Relaxed structures from a DFT study of interstitial O in amorphous In-Ga-Zn oxide (In:Ga:Zn = 2:3:1)

They can include metastable forms and reference structures, such as a clean host or a free molecule. Learned potentials proposed many of the starting structures, and made any amorphous part.

A periodic cell (Ga36In24O103Zn12), relaxed in r2SCAN:
175
Lattice="12.9451 0 0 0 12.9451 0 0 0 12.9451" pbc="T T T"
O 11.806 5.176 0.035
Ga 3.51 9.195 0.047
In 0.064 3.375 0.184
O 10.295 9.219 0.241
O 0.354 1.255 0.33
In 2.888 5.698 0.272
Ga 12.745 6.763 0.421
O 5.679 0.122 0.495
O 0.745 11.538 0.545
In 7.762 0.264 0.64
O 7.086 3.42 0.626
O 6.448 6.449 0.945
O 9.327 1.764 0.962
Zn 5.287 3.344 1.007
O 1.732 4.079 1.087
O 1.414 6.874 1.433
O 0.012 9.228 1.416
O 6.873 9.313 1.416
In 1.931 0.645 1.531
In 11.181 1.116 1.74
O 3.95 2.156 1.693
O 4.205 4.833 1.697
In 8.071 7.608 1.701
O 8.9 5.301 1.888
O 11.611 7.05 1.894
Ga 11.016 8.884 1.918
O 3.145 9.393 1.899
O 11.872 3.073 2.014
O 8.443 11.776 1.985
Ga 8.093 2.775 2.071
Ga 12.883 11.148 2.224
In 10.919 5.057 2.303
In 5.186 0.574 2.536
O 7.115 1.291 2.49
Ga 2.875 3.542 2.461
Ga 1.481 8.638 2.473
O 11.134 10.691 2.487
O 12.817 0.024 2.747
Zn 5.534 5.936 2.734
Ga 7.145 10.63 2.652
O 9.508 8.437 2.918
O 3.171 12.542 2.853
Ga 3.745 10.738 3.051
O 5.494 11.376 3.067
O 1.821 2.073 3.233
Zn 0.922 5.911 3.232
O 1.132 10.359 3.385
O 6.488 4.217 3.476
O 9.022 3.37 3.575
O 10.452 0.757 3.718
Zn 0.113 3.039 3.654
Ga 8.225 5.14 3.73
O 7.278 6.774 3.679
In 9.73 11.707 3.672
O 2.312 4.69 3.845
O 12.347 4.864 3.882
O 1.181 7.669 4.01
O 8.18 10.445 4.206
O 4.887 1.644 4.449
O 4.607 6.588 4.351
O 9.836 5.937 4.507
Ga 12.36 0.16 4.607
Ga 9.709 7.804 4.619
In 2.796 0.876 4.789
Ga 5.658 3.342 4.829
O 3.329 10.243 4.819
In 9.309 1.932 5.098
Ga 3.351 5.522 5.111
O 11.308 8.674 5.074
Ga 1.548 10.751 5.132
O 12.577 1.895 5.172
O 11.255 11.758 5.228
O 1.133 12.522 5.299
O 7.941 0.399 5.42
Ga 0.095 8.033 5.441
O 5.937 9.23 5.474
In 6.179 7.165 5.606
In 11.329 5.054 5.841
O 4.359 4.143 5.853
Ga 7.587 9.999 5.863
O 8.438 8.142 5.962
Ga 4.731 10.624 6.01
O 4.039 12.546 6.047
In 5.928 0.736 6.184
O 6.826 2.835 6.194
O 10.135 3.395 6.278
O 0.672 9.628 6.328
O 12.733 6.542 6.383
O 6.393 11.499 6.436
O 2.354 1.971 6.621
O 2.51 6.255 6.564
In 11.378 10.257 6.574
Ga 0.527 2.306 6.737
O 7.438 5.621 6.664
O 0.086 4.057 6.925
O 8.944 10.79 7.02
Ga 8.424 12.607 7.067
O 9.868 0.79 7.296
Ga 8.645 6.866 7.411
Ga 1.045 5.546 7.488
Zn 3.701 3.336 7.557
Ga 6.834 4.107 7.572
O 10.228 5.961 7.592
O 5.366 7.29 7.622
Zn 3.107 0.402 7.728
O 10.465 8.791 7.805
O 4.833 1.56 7.853
O 4.422 10.19 7.851
Zn 3.723 6.473 8.08
O 12.869 1.359 8.187
In 9.977 2.814 8.229
O 7.167 0.101 8.402
Zn 5.778 11.511 8.38
O 2.143 11.837 8.377
In 2.47 9.8 8.497
O 11.84 11.255 8.486
O 5.265 4.44 8.552
O 11.619 8.288 8.555
O 2.488 4.627 8.66
O 8.032 3.337 8.83
O 7.976 7.86 8.785
Zn 0.45 12.496 8.771
Zn 10.59 12.773 8.858
Ga 11.426 6.307 8.958
In 8.896 9.735 9.008
O 0.332 6.247 9.089
In 5.951 8.446 9.198
O 3.108 7.914 9.307
O 11.308 4.128 9.418
O 6.909 10.364 9.448
O 0.789 9.413 9.635
Ga 4.981 1.408 9.688
O 3.149 1.549 9.737
Ga 11.961 9.838 9.775
O 10.486 1.473 9.854
In 12.426 2.352 9.975
O 9.467 11.633 9.979
Ga 5.262 4.44 10.397
In 7.528 12.355 10.383
Ga 2.153 4.499 10.465
In 1.358 7.599 10.5
O 5.332 12.7 10.495
Ga 7.792 2.799 10.607
O 10.264 9.252 10.579
O 0.469 0.37 10.679
O 5.925 2.696 10.659
O 10.638 6.349 10.658
Ga 2.072 1.27 11.144
O 1.216 3.002 11.103
Ga 10.748 4.577 11.245
O 6.366 5.587 11.281
O 6.176 8.485 11.292
O 8.117 1.167 11.436
O 3.75 4.5 11.409
O 8.966 3.97 11.46
O 12.201 10.83 11.463
O 1.476 5.836 11.611
O 11.455 2.889 11.836
Ga 10.343 7.825 11.824
Zn 10.03 1.538 11.879
O 12.449 7.973 11.978
O 1.957 9.108 12.065
In 9.992 10.944 12.062
O 7.885 11.399 12.248
Ga 4.54 12.394 12.204
Ga 5.737 7.033 12.275
Ga 12.728 12.602 12.269
O 2.924 0.338 12.478
Zn 6.557 9.963 12.531
O 4.614 10.574 12.515
Ga 0.322 9.727 12.573
O 8.884 7.06 12.697
In 7.938 5.189 12.821
O 4.015 7.422 12.771
O 10.916 12.829 12.768

A periodic cell (Ga36In24O103Zn12), relaxed in HSE06:
175
Lattice="12.9451 0 0 0 12.9451 0 0 0 12.9451" pbc="T T T"
Ga 3.498 9.187 0.051
In 0.031 3.418 0.195
O 10.294 9.218 0.245
O 0.315 1.281 0.327
O 11.91 5.237 0.282
In 2.859 5.69 0.254
O 5.682 0.089 0.503
O 0.744 11.567 0.542
In 7.758 0.237 0.638
O 7.117 3.455 0.631
Ga 12.75 6.852 0.552
O 9.328 1.737 0.934
O 6.479 6.439 0.95
Zn 5.323 3.416 1.056
O 1.757 4.05 1.053
O 0.035 9.247 1.399
O 6.876 9.3 1.448
In 1.879 0.637 1.528
O 1.45 6.899 1.469
In 11.177 1.11 1.74
O 4.01 2.203 1.727
O 4.196 4.886 1.687
In 8.085 7.601 1.689
O 8.935 5.331 1.885
Ga 10.978 8.915 1.944
O 3.149 9.405 1.896
Ga 8.112 2.75 2.035
O 11.854 3.043 2.021
O 11.62 7.148 2.02
O 8.434 11.765 1.988
Ga 12.886 11.143 2.208
In 10.959 5.095 2.268
Ga 2.881 3.55 2.441
In 5.183 0.588 2.52
O 7.118 1.286 2.458
Ga 1.491 8.65 2.485
O 11.14 10.697 2.497
O 12.801 0.015 2.742
Ga 7.135 10.63 2.669
Zn 5.528 5.952 2.762
O 3.164 12.559 2.821
O 9.457 8.469 2.934
Ga 3.739 10.76 3.034
O 5.486 11.389 3.053
O 1.825 2.07 3.204
Zn 0.942 5.924 3.283
O 1.14 10.372 3.362
O 8.987 3.362 3.544
O 6.468 4.23 3.483
Zn 0.095 3.026 3.639
O 10.418 0.748 3.695
Ga 8.229 5.137 3.694
O 7.282 6.77 3.674
In 9.726 11.704 3.662
O 2.339 4.694 3.838
O 12.345 4.867 3.862
O 1.178 7.695 4.028
O 8.167 10.484 4.224
O 4.897 1.628 4.439
O 4.63 6.581 4.417
O 9.811 5.928 4.532
Ga 12.37 0.144 4.602
Ga 9.685 7.791 4.616
In 2.788 0.879 4.759
Ga 5.651 3.329 4.82
O 3.321 10.246 4.792
In 9.277 1.937 5.043
Ga 3.375 5.486 5.126
O 11.271 8.664 5.08
Ga 1.544 10.736 5.111
O 12.587 1.871 5.154
O 11.235 11.772 5.22
O 1.135 12.505 5.281
Ga 0.055 8.024 5.435
O 7.934 0.427 5.461
O 5.927 9.243 5.477
In 6.23 7.188 5.599
In 11.33 5.034 5.824
O 4.342 4.094 5.851
Ga 7.564 10.02 5.867
O 8.408 8.128 5.971
Ga 4.703 10.642 5.991
O 4.016 12.553 6
In 5.904 0.733 6.173
O 6.806 2.824 6.184
O 10.142 3.349 6.241
O 0.607 9.647 6.274
O 12.742 6.525 6.377
O 6.367 11.519 6.42
In 11.415 10.279 6.549
O 2.343 1.941 6.59
O 2.519 6.228 6.576
Ga 0.528 2.3 6.721
O 7.419 5.617 6.698
O 0.092 4.052 6.839
O 8.902 10.78 7.037
Ga 8.405 12.599 7.085
O 9.875 0.724 7.346
Ga 8.652 6.837 7.397
Ga 1.054 5.491 7.499
Zn 3.688 3.34 7.584
Ga 6.833 4.073 7.569
O 10.257 5.986 7.558
Zn 3.108 0.39 7.683
O 5.464 7.377 7.667
O 10.503 8.845 7.789
O 4.352 10.262 7.807
O 4.824 1.5 7.865
Zn 3.694 6.852 7.917
O 12.856 1.391 8.185
In 9.983 2.71 8.174
O 7.168 0.042 8.441
Zn 5.807 11.434 8.366
O 11.623 8.34 8.525
O 11.851 11.264 8.492
O 2.147 11.903 8.483
O 5.283 4.39 8.555
O 2.358 4.469 8.64
In 2.516 9.91 8.672
O 8.05 3.259 8.781
O 8.114 7.8 8.848
Zn 0.429 12.541 8.778
Ga 11.451 6.409 8.886
Zn 10.576 12.74 8.918
In 8.939 9.73 9.001
O 0.33 6.264 9.06
O 11.276 4.04 9.284
O 3.087 7.989 9.342
In 6.137 8.324 9.319
O 6.938 10.295 9.444
Ga 4.966 1.373 9.701
O 0.78 9.405 9.659
O 3.159 1.592 9.793
Ga 11.97 9.867 9.783
O 10.518 1.449 9.897
In 12.433 2.355 9.984
O 9.457 11.59 10.015
Ga 5.265 4.419 10.39
Ga 2.163 4.453 10.45
In 7.513 12.316 10.404
In 1.337 7.581 10.499
O 5.326 12.679 10.524
O 5.924 2.671 10.642
Ga 7.771 2.735 10.551
O 10.709 6.315 10.621
O 10.303 9.227 10.579
O 0.462 0.388 10.695
Ga 10.614 4.518 10.987
O 1.185 2.996 11.131
Ga 2.067 1.284 11.171
O 6.345 5.593 11.279
O 8.12 1.139 11.421
O 8.881 3.981 11.369
O 3.754 4.482 11.388
O 6.22 8.452 11.368
O 12.201 10.838 11.475
O 1.515 5.826 11.559
O 11.412 3.027 11.81
Ga 10.397 7.803 11.826
Zn 10.038 1.553 11.886
O 12.447 7.957 12.019
O 1.957 9.114 12.051
In 9.993 10.928 12.071
Ga 4.523 12.389 12.222
Ga 5.713 7 12.315
O 7.889 11.382 12.258
Ga 12.715 12.618 12.273
O 2.913 0.346 12.507
O 4.598 10.562 12.504
Ga 0.33 9.735 12.564
Zn 6.543 9.967 12.582
O 8.942 7.032 12.691
In 7.958 5.197 12.804
O 4.002 7.414 12.784
O 10.908 12.822 12.77

A periodic cell (Ga36In24O103Zn12, charge -1, net moment 1 μB), relaxed in r2SCAN:
175
Lattice="12.9451 0 0 0 12.9451 0 0 0 12.9451" pbc="T T T"
Ga 3.488 9.209 0.014
In 12.939 3.5 0.194
In 2.848 5.712 0.244
O 10.28 9.155 0.319
O 0.201 1.318 0.368
O 11.908 5.328 0.421
O 5.729 0.137 0.513
O 7.165 3.472 0.63
O 0.747 11.619 0.565
In 7.818 0.247 0.668
Ga 12.728 6.944 0.68
O 9.404 1.777 0.946
O 6.448 6.461 0.851
O 1.782 4.036 1.027
Zn 5.446 3.609 1.297
O 0.05 9.251 1.379
O 6.869 9.311 1.432
In 1.798 0.601 1.53
O 1.47 6.925 1.513
In 8.081 7.596 1.597
In 11.262 1.12 1.747
O 4.161 5.005 1.747
O 4.135 2.334 1.831
O 8.873 5.422 1.891
O 3.14 9.431 1.854
Ga 8.178 2.76 2.011
Ga 10.922 8.934 2.037
O 8.48 11.773 2.044
O 11.865 3.094 2.068
O 11.628 7.208 2.189
Ga 12.862 11.131 2.219
In 10.9 5.122 2.348
In 5.211 0.629 2.49
O 7.18 1.312 2.502
Ga 2.865 3.563 2.455
Ga 1.506 8.68 2.524
O 11.111 10.713 2.533
Ga 7.178 10.616 2.677
Zn 5.454 6.086 2.773
O 3.191 12.581 2.776
O 12.862 12.938 2.796
O 9.351 8.477 2.945
Ga 3.808 10.788 2.968
O 5.543 11.429 3.007
O 1.832 2.059 3.199
Zn 0.881 5.939 3.294
O 1.074 10.347 3.387
O 8.991 3.426 3.526
O 6.371 4.219 3.468
O 10.494 0.774 3.694
Zn 0.107 3.06 3.685
Ga 8.131 5.162 3.679
O 7.154 6.788 3.685
In 9.707 11.748 3.771
O 2.255 4.683 3.852
O 12.3 4.894 3.937
O 1.117 7.693 4.06
O 8.144 10.457 4.284
O 4.499 6.678 4.418
O 4.867 1.545 4.473
O 9.706 5.934 4.535
Ga 9.529 7.789 4.631
O 3.315 10.217 4.629
Ga 12.418 0.103 4.665
In 2.794 0.786 4.751
Ga 5.569 3.291 4.815
In 9.324 1.949 4.993
Ga 3.285 5.529 5.122
Ga 1.565 10.631 5.143
O 12.684 1.845 5.18
O 11.084 8.646 5.161
O 11.259 11.747 5.249
O 8.071 0.364 5.383
Ga 12.858 8.043 5.396
O 1.193 12.439 5.35
In 6.105 7.226 5.638
O 5.845 9.342 5.617
O 4.279 4.124 5.819
In 11.248 5.064 5.866
Ga 7.548 10.026 5.949
In 5.98 0.575 6.045
O 8.261 8.111 5.999
O 4.07 12.342 6.018
O 6.71 2.712 6.167
O 10.072 3.383 6.23
O 0.424 9.648 6.197
Ga 4.425 10.419 6.179
O 12.572 6.621 6.475
O 2.469 1.923 6.636
O 2.426 6.228 6.59
In 11.313 10.235 6.65
Ga 0.619 2.346 6.732
O 0.132 4.097 6.721
O 7.296 5.54 6.704
O 6.699 11.587 6.656
O 2.975 9.387 6.96
O 9.122 10.673 7.071
Ga 8.494 12.539 7.083
O 10.018 0.674 7.261
Ga 8.462 6.785 7.434
Ga 6.776 3.961 7.548
Ga 0.949 5.554 7.535
O 10.146 6.109 7.543
Zn 3.501 3.558 7.559
O 5.337 7.364 7.638
Zn 3.436 7.48 7.623
Zn 3.193 0.326 7.694
O 5.083 0.791 8.013
In 9.967 2.609 8.136
O 0.013 1.436 8.188
O 4.668 10.308 8.234
O 11.048 8.801 8.298
O 5.19 4.095 8.533
O 11.916 11.374 8.483
Zn 5.908 11.801 8.481
O 7.586 0.206 8.596
Ga 11.384 6.934 8.644
O 8.043 3.244 8.743
O 2.13 4.437 8.665
O 7.954 7.875 8.796
O 2.257 12.012 8.757
Zn 0.478 12.581 8.76
In 2.552 10.01 8.943
Zn 10.582 12.741 8.938
O 0.202 6.475 8.998
In 8.999 9.654 9.047
O 11.284 3.957 9.114
In 5.918 8.612 9.193
O 3.146 8.054 9.498
O 7.046 10.443 9.462
O 0.65 9.333 9.569
Ga 11.894 9.933 9.729
Ga 5.034 1.375 9.757
O 3.253 1.76 9.766
O 10.538 1.427 9.934
In 12.451 2.38 9.981
O 9.607 11.526 10.082
Ga 5.253 4.386 10.368
O 10.716 6.425 10.439
Ga 7.812 2.701 10.52
Ga 2.15 4.444 10.479
In 1.305 7.581 10.506
In 7.67 12.315 10.477
O 5.416 12.701 10.611
O 0.499 0.42 10.705
O 5.974 2.675 10.694
Ga 10.59 4.611 10.707
O 10.32 9.201 10.675
Ga 2.134 1.308 11.108
O 1.204 2.983 11.176
O 6.341 5.603 11.187
O 8.896 4.029 11.251
O 6.171 8.527 11.288
O 3.753 4.527 11.371
O 8.183 1.17 11.504
O 12.219 10.858 11.478
O 1.456 5.806 11.559
O 11.409 3.2 11.734
Ga 10.454 7.752 11.833
Zn 10.096 1.643 11.914
O 1.964 9.22 11.963
O 12.464 7.945 12.063
Ga 5.689 7.033 12.19
In 10.036 10.892 12.156
O 7.931 11.368 12.337
Ga 4.553 12.427 12.256
Ga 12.705 12.641 12.255
O 2.933 0.408 12.507
O 4.602 10.601 12.541
O 8.957 7.005 12.619
Ga 0.329 9.747 12.553
Zn 6.536 9.976 12.557
In 7.946 5.196 12.718
O 3.977 7.437 12.722
O 10.903 12.829 12.784

A periodic cell (Ga36In24O103Zn12, charge -1, net moment 1 μB), relaxed in HSE06:
175
Lattice="12.9451 0 0 0 12.9451 0 0 0 12.9451" pbc="T T T"
Ga 3.483 9.202 0.013
In 12.941 3.485 0.199
In 2.849 5.714 0.239
O 10.286 9.175 0.299
O 0.212 1.316 0.371
O 11.934 5.31 0.433
O 5.721 0.115 0.525
O 0.746 11.623 0.563
In 7.804 0.24 0.663
O 7.179 3.498 0.654
Ga 12.735 6.934 0.667
O 6.462 6.471 0.847
O 9.397 1.755 0.948
O 1.787 4.034 1.01
Zn 5.462 3.621 1.338
O 0.05 9.253 1.364
O 6.893 9.318 1.432
In 1.786 0.588 1.541
O 1.469 6.927 1.5
In 8.07 7.589 1.62
In 11.251 1.117 1.745
O 4.158 5.017 1.74
O 4.153 2.348 1.868
O 8.892 5.412 1.907
O 3.143 9.43 1.855
Ga 8.185 2.746 2.011
Ga 10.915 8.924 2.012
O 8.475 11.785 2.045
O 11.856 3.079 2.059
O 11.626 7.207 2.161
Ga 12.857 11.126 2.2
In 10.912 5.127 2.327
Ga 2.863 3.569 2.443
In 5.206 0.628 2.494
O 7.161 1.312 2.472
Ga 1.502 8.68 2.502
O 11.117 10.693 2.528
Ga 7.174 10.63 2.673
Zn 5.447 6.083 2.793
O 3.188 12.585 2.776
O 12.838 12.933 2.782
O 9.362 8.462 2.945
Ga 3.797 10.788 2.973
O 5.532 11.424 3.001
O 1.835 2.058 3.192
Zn 0.875 5.945 3.298
O 1.085 10.358 3.355
O 8.963 3.406 3.541
O 6.361 4.225 3.489
O 10.48 0.759 3.689
Zn 0.098 3.051 3.677
Ga 8.138 5.155 3.681
O 7.158 6.78 3.685
In 9.728 11.727 3.745
O 2.262 4.701 3.836
O 12.286 4.888 3.917
O 1.099 7.71 4.037
O 8.151 10.479 4.275
O 4.514 6.674 4.449
O 4.873 1.534 4.485
O 9.7 5.933 4.554
Ga 9.54 7.786 4.634
O 3.305 10.231 4.641
Ga 12.417 0.104 4.653
In 2.803 0.798 4.75
Ga 5.558 3.288 4.826
In 9.344 1.941 4.996
Ga 3.283 5.529 5.123
Ga 1.548 10.652 5.107
O 12.677 1.84 5.178
O 11.085 8.651 5.177
O 11.268 11.739 5.234
O 1.197 12.454 5.314
O 8.048 0.415 5.424
Ga 12.859 8.054 5.39
In 6.117 7.241 5.643
O 5.86 9.351 5.612
O 4.247 4.107 5.808
In 11.251 5.061 5.858
Ga 7.558 10.047 5.94
O 8.263 8.121 5.99
O 4.078 12.344 6.021
In 5.975 0.593 6.075
O 6.667 2.73 6.199
O 10.091 3.372 6.23
O 0.438 9.659 6.179
Ga 4.451 10.437 6.167
O 12.595 6.602 6.423
O 2.455 1.91 6.63
O 2.439 6.217 6.603
In 11.323 10.244 6.647
Ga 0.61 2.339 6.732
O 0.13 4.09 6.721
O 7.3 5.554 6.718
O 6.692 11.593 6.654
O 3.04 9.353 6.971
O 9.124 10.69 7.068
Ga 8.484 12.555 7.094
O 10.017 0.681 7.266
Ga 8.473 6.797 7.423
Ga 0.939 5.557 7.523
O 10.159 6.128 7.531
Zn 3.498 3.577 7.564
Ga 6.775 3.981 7.564
Zn 3.188 0.316 7.692
Zn 3.48 7.416 7.673
O 5.378 7.376 7.652
O 5.074 0.778 8.03
In 9.96 2.608 8.134
O 0.025 1.442 8.202
O 4.641 10.258 8.24
O 11.054 8.813 8.294
O 5.19 4.129 8.541
O 11.917 11.375 8.48
Zn 5.884 11.788 8.478
O 7.596 0.218 8.607
O 8.051 3.254 8.746
O 2.122 4.448 8.669
Ga 11.361 6.943 8.666
O 2.244 11.972 8.717
O 7.987 7.893 8.785
Zn 0.482 12.584 8.776
In 2.543 9.985 8.944
Zn 10.58 12.746 8.936
O 0.181 6.488 8.975
In 9.011 9.674 9.038
O 11.267 3.944 9.122
In 5.967 8.628 9.185
O 3.096 8.033 9.496
O 7.068 10.446 9.453
O 0.645 9.339 9.591
Ga 11.89 9.94 9.726
Ga 5.029 1.356 9.773
O 3.253 1.738 9.791
O 10.544 1.432 9.933
In 12.444 2.382 9.982
O 9.613 11.529 10.086
Ga 5.251 4.385 10.377
O 10.705 6.419 10.447
Ga 7.812 2.701 10.517
Ga 2.145 4.444 10.48
In 1.279 7.572 10.496
In 7.673 12.313 10.466
O 5.418 12.694 10.628
O 0.504 0.42 10.716
O 5.976 2.674 10.673
Ga 10.579 4.601 10.708
O 10.32 9.202 10.663
Ga 2.128 1.313 11.131
O 1.194 2.983 11.166
O 6.336 5.594 11.206
O 8.888 4.032 11.258
O 6.169 8.522 11.277
O 3.746 4.527 11.366
O 8.179 1.17 11.498
O 12.217 10.858 11.48
O 1.466 5.816 11.552
O 11.411 3.203 11.735
Ga 10.442 7.761 11.83
Zn 10.094 1.636 11.91
O 1.958 9.204 11.971
O 12.452 7.935 12.06
In 10.036 10.902 12.142
Ga 5.693 7.035 12.191
O 7.938 11.377 12.325
Ga 4.547 12.417 12.266
Ga 12.708 12.639 12.259
O 2.934 0.409 12.522
Ga 0.321 9.735 12.538
O 4.595 10.59 12.535
Zn 6.538 9.975 12.554
In 7.948 5.205 12.723
O 8.976 6.998 12.653
O 3.985 7.434 12.73
O 10.912 12.827 12.787

A periodic cell (Ga36In24O103Zn12, charge -2), relaxed in r2SCAN:
175
Lattice="12.9451 0 0 0 12.9451 0 0 0 12.9451" pbc="T T T"
Ga 3.492 9.222 0.002
In 12.933 3.497 0.215
In 2.834 5.706 0.237
O 10.286 9.164 0.333
O 0.182 1.304 0.402
O 5.738 0.205 0.457
O 11.933 5.333 0.477
O 7.172 3.487 0.61
O 0.741 11.611 0.621
In 7.829 0.243 0.65
Ga 12.729 6.961 0.737
O 6.452 6.468 0.847
O 9.415 1.79 0.893
O 1.794 4.012 1.026
Zn 5.477 3.671 1.344
O 0.08 9.238 1.418
O 6.881 9.315 1.384
In 8.097 7.609 1.537
In 1.778 0.568 1.561
O 1.478 6.908 1.554
O 4.148 5.037 1.745
In 11.251 1.1 1.77
O 3.153 9.429 1.841
O 4.188 2.373 1.879
O 8.878 5.455 1.86
Ga 8.2 2.757 1.964
O 8.536 11.752 1.993
O 11.858 3.078 2.083
Ga 10.902 8.94 2.064
O 11.603 7.219 2.223
Ga 12.911 11.079 2.31
In 10.896 5.117 2.379
In 5.238 0.644 2.473
O 7.216 1.309 2.485
Ga 2.866 3.543 2.466
Ga 1.535 8.665 2.574
Ga 7.223 10.613 2.631
O 11.145 10.687 2.604
Zn 5.428 6.12 2.776
O 3.225 12.59 2.767
O 9.306 8.488 2.929
Ga 3.865 10.797 2.92
O 5.595 11.453 2.892
O 12.854 12.9 2.86
O 1.84 2.027 3.205
Zn 0.905 5.906 3.339
O 6.351 4.218 3.428
O 8.981 3.458 3.48
O 1.128 10.295 3.486
O 10.342 0.814 3.623
Ga 8.105 5.173 3.633
Zn 0.094 3.003 3.7
O 7.138 6.793 3.681
In 9.714 11.778 3.768
O 2.271 4.644 3.874
O 12.307 4.863 3.956
O 1.084 7.663 4.097
O 8.146 10.484 4.269
O 4.484 6.646 4.441
O 4.904 1.504 4.492
O 9.695 5.913 4.504
Ga 9.478 7.765 4.601
O 3.46 10.285 4.582
In 2.833 0.71 4.775
Ga 5.587 3.265 4.788
Ga 12.561 12.934 4.751
In 9.21 1.977 4.955
O 11.011 8.617 5.149
O 12.693 1.766 5.184
Ga 3.306 5.462 5.162
Ga 1.707 10.438 5.313
O 11.22 11.815 5.29
O 8.029 0.372 5.424
Ga 12.78 8.023 5.403
O 1.283 12.311 5.41
In 6.095 7.219 5.645
O 5.849 9.329 5.633
O 4.311 4.064 5.835
In 11.233 5.044 5.868
Ga 7.545 10.019 5.928
O 8.252 8.111 5.991
O 6.823 2.772 6.093
In 5.971 0.621 6.162
O 10.102 3.328 6.202
O 0.264 9.634 6.179
Ga 4.421 10.386 6.248
O 4.118 12.352 6.161
O 12.518 6.614 6.529
O 2.419 1.881 6.594
O 2.389 6.224 6.557
In 11.251 10.239 6.637
Ga 0.606 2.326 6.729
O 0.122 4.079 6.709
O 7.301 5.566 6.681
O 6.702 11.564 6.659
O 2.769 9.515 6.768
O 9.102 10.664 7.095
Ga 8.437 12.523 7.11
O 9.934 0.637 7.366
Ga 8.464 6.793 7.429
Ga 6.789 3.983 7.522
Ga 0.988 5.491 7.55
O 10.128 6.08 7.549
Zn 3.365 7.571 7.499
Zn 3.636 3.341 7.603
O 5.263 7.399 7.596
Zn 3.196 0.356 7.726
O 4.9 1.428 7.862
In 9.987 2.602 8.126
O 12.934 1.429 8.197
O 11.039 8.79 8.3
O 4.673 10.28 8.287
O 5.241 4.244 8.521
O 11.93 11.373 8.499
Zn 5.948 11.639 8.517
O 7.344 0.207 8.557
O 2.17 4.343 8.636
Ga 11.442 6.926 8.562
O 8.055 3.228 8.709
O 7.918 7.864 8.786
In 2.551 10.025 8.807
O 2.28 12.053 8.81
Zn 0.491 12.583 8.788
O 0.246 6.442 8.995
Zn 10.623 12.739 8.981
O 11.299 3.954 9.093
In 9.006 9.618 9.073
In 5.871 8.609 9.181
O 3.129 8.07 9.405
O 0.667 9.337 9.559
O 7.113 10.396 9.556
Ga 5.039 1.413 9.705
Ga 11.915 9.927 9.726
O 3.249 1.769 9.844
O 10.561 1.441 9.956
In 12.468 2.393 9.993
O 9.596 11.55 10.09
Ga 5.272 4.426 10.351
O 10.756 6.442 10.408
Ga 7.812 2.725 10.493
Ga 2.174 4.427 10.454
In 1.346 7.593 10.483
In 7.664 12.335 10.457
O 5.381 12.724 10.54
O 0.49 0.426 10.74
O 5.979 2.704 10.664
Ga 10.604 4.634 10.674
O 10.345 9.219 10.687
Ga 2.122 1.308 11.159
O 1.204 2.994 11.202
O 8.905 4.051 11.214
O 6.359 5.623 11.196
O 6.12 8.526 11.281
O 3.771 4.548 11.358
O 8.185 1.186 11.462
O 1.478 5.809 11.528
O 12.237 10.852 11.501
O 11.416 3.243 11.73
Ga 10.493 7.749 11.82
Zn 10.104 1.662 11.905
O 1.958 9.207 11.972
O 12.468 7.938 12.1
Ga 5.674 7.033 12.197
In 10.028 10.898 12.161
Ga 4.554 12.459 12.225
O 7.918 11.387 12.321
Ga 12.701 12.622 12.287
O 2.923 0.401 12.547
Zn 6.527 9.989 12.51
O 4.597 10.631 12.533
O 8.971 7.015 12.573
Ga 0.332 9.737 12.586
In 7.957 5.206 12.692
O 3.962 7.44 12.718
O 10.896 12.818 12.797
